Relaxed structures: In0.3125Ga0.6875As/Al0.8125Ga0.1875As0.8125P0.1875 on GaAs(001)

Each layer is strained to the substrate's lattice, and an alloy is one quasirandom cell.

A superlattice of the two layers (Al20As43Ga19In9P5), relaxed in r2SCAN:
96
Lattice="7.9917 0 0 0 7.9917 0 0 0 34.5511" pbc="T T T"
In 0.025 4.011 0.807
Ga 3.967 4.059 0.772
In 3.954 7.939 0.754
In 0.044 7.973 0.787
As 5.89 4.095 2.256
As 5.986 7.899 2.329
As 2.095 4.004 2.374
As 2.009 0.004 2.466
Ga 2.027 2.02 3.837
In 5.971 2.019 3.796
Ga 2.012 5.98 3.827
Ga 5.976 5.98 3.778
As 4.019 5.992 5.23
As 7.965 5.977 5.207
As 0.081 2.008 5.312
As 3.918 2 5.353
Ga 4.002 4.032 6.684
Ga 7.983 4.025 6.678
Ga 4.001 7.955 6.683
Ga 7.984 7.956 6.677
As 1.998 4.096 8.043
As 5.978 0.001 8.13
As 5.991 3.997 8.111
As 2.008 7.89 8.062
Ga 2.015 5.98 9.542
Ga 5.975 5.982 9.548
In 2.019 2.009 9.559
Ga 5.97 2.014 9.558
As 0.012 5.994 10.899
As 7.893 1.99 11.018
As 3.981 5.914 10.992
As 4.09 2.092 11.113
In 0.011 4.033 12.576
Ga 3.996 4.042 12.574
In 0.006 7.947 12.588
In 3.997 7.96 12.589
As 2.092 3.999 14.132
As 5.905 4.115 14.073
As 2.002 0.007 14.234
As 5.998 7.878 14.199
Ga 2.017 2.024 15.603
In 5.986 2.038 15.607
Ga 2.018 5.976 15.594
Ga 5.977 5.958 15.641
As 0.018 5.96 17.021
As 0.102 2.026 17.116
As 3.902 2.012 17.133
As 3.981 5.978 17.056
Al 0.021 7.962 18.443
Al 0.067 4.023 18.514
Al 3.933 4.014 18.51
Al 3.978 7.973 18.464
As 5.99 4.004 19.848
P 2.005 4.023 19.897
As 1.998 7.962 19.881
As 5.996 7.982 19.853
Al 2 2.036 21.212
Al 5.994 2.006 21.253
Al 2.039 5.954 21.278
Ga 5.953 5.983 21.291
As 0.014 2.013 22.641
As 3.983 2.01 22.643
As 0.009 5.979 22.652
P 3.987 5.978 22.652
Al 3.957 4.037 24.037
Al 3.991 7.947 23.99
Al 0.003 7.989 24.025
Al 0.04 3.998 24.072
P 2.005 4.001 25.414
As 5.988 3.997 25.417
As 2.005 7.986 25.412
As 5.986 7.989 25.417
Al 2.001 2.039 26.776
Al 5.991 2.004 26.826
Ga 1.995 5.952 26.784
Ga 5.997 5.987 26.831
As 0.014 2.004 28.223
As 3.981 2.011 28.204
As 0.016 5.986 28.229
As 3.981 5.98 28.213
Al 3.984 0.003 29.589
Al 0.042 3.998 29.649
Al 3.955 3.991 29.627
Al 0.011 7.987 29.637
P 2.011 3.995 30.99
As 5.982 3.995 31
As 2.027 7.989 31.034
As 5.963 7.986 31.025
Al 5.967 2.013 32.422
Al 2.022 2.059 32.372
Al 2.062 5.929 32.375
Ga 5.923 5.971 32.443
As 0.014 2.005 33.736
As 0.028 5.984 33.701
As 3.978 2.104 33.841
P 3.96 5.893 33.804
